Relaxed point defects in Ca2Zn6Si3 (P-62m)

Each is one defect in a periodic cell, named by the atoms that it adds and removes. Nearby atoms may have rearranged, and its site needn't be the most stable one. Unless it was free, the lattice is the bulk crystal's, which may come from another functional.

One interstitial N atom (Ca12NSi18Zn36), relaxed in r2SCAN with the lattice free:
67
Lattice="7.4656 0.0723 8.1853 -3.6701 6.5016 8.1853 -3.7998 -6.5813 8.1894" pbc="T T T"
Zn -0.751 -1.305 4.127
Zn 1.407 -0.078 4.114
Zn -0.767 1.177 4.114
Zn 1.125 -1.941 6.146
Zn -2.24 0.001 6.146
Si 2.735 0.062 6.116
Zn 5.199 0.078 6.093
Zn 1.176 2.033 6.138
Si -1.311 2.398 6.116
Zn -2.528 4.539 6.093
Zn -2.654 -4.6 6.187
Si -1.393 -2.417 6.194
Zn -0.645 -1.121 8.063
Ca 3.71 -2.145 8.191
Zn 1.483 0.093 8.171
Zn -0.657 1.329 8.171
Ca -3.709 2.138 8.191
Ca -0.257 -4.282 8.418
Ca -3.576 -2.365 8.418
Si -1.108 -1.924 10.245
Si 2.727 0.041 10.25
Zn 1.172 2.026 10.231
Si -1.325 2.38 10.25
Zn -2.9 -5.026 10.252
N -1.948 -3.377 10.27
Zn 1.287 -1.921 10.271
Zn 5.143 -0.004 10.252
Zn -2.304 0.152 10.271
Zn -2.571 4.45 10.252
Ca -0.26 -4.276 12.082
Ca -3.569 -2.365 12.082
Ca 3.709 -2.16 12.334
Zn 1.486 0.098 12.331
Zn -0.655 1.334 12.331
Ca -3.721 2.13 12.334
Ca 3.742 2.226 12.309
Ca 0.06 4.351 12.309
Zn -0.639 -1.112 12.433
Si -1.367 -2.372 14.32
Zn 1.168 2.019 14.35
Si 2.418 4.183 14.337
Si 2.331 -4.129 14.352
Zn 1.157 -1.957 14.414
Si -4.738 -0.048 14.352
Zn -2.269 0.021 14.414
Si 2.757 0.034 14.371
Si -1.346 2.402 14.371
Zn 2.902 -5.325 16.366
Ca -0.057 -4.353 16.36
Ca -3.737 -2.228 16.36
Zn -0.718 -1.247 16.39
Zn -6.059 -0.152 16.366
Zn 1.448 -0.016 16.391
Zn -0.735 1.244 16.391
Zn 3.05 5.278 16.389
Si 2.194 -4.237 18.428
Si -1.374 -2.385 18.431
Zn 1.126 -1.996 18.433
Si -4.763 -0.22 18.428
Zn -2.288 -0.025 18.433
Si 2.723 0.009 18.445
Zn 1.143 1.976 18.441
Si -1.35 2.361 18.445
Si 2.398 4.149 18.439
Zn -0.722 -1.254 20.482
Zn 1.446 -0.028 20.494
Zn -0.743 1.237 20.494
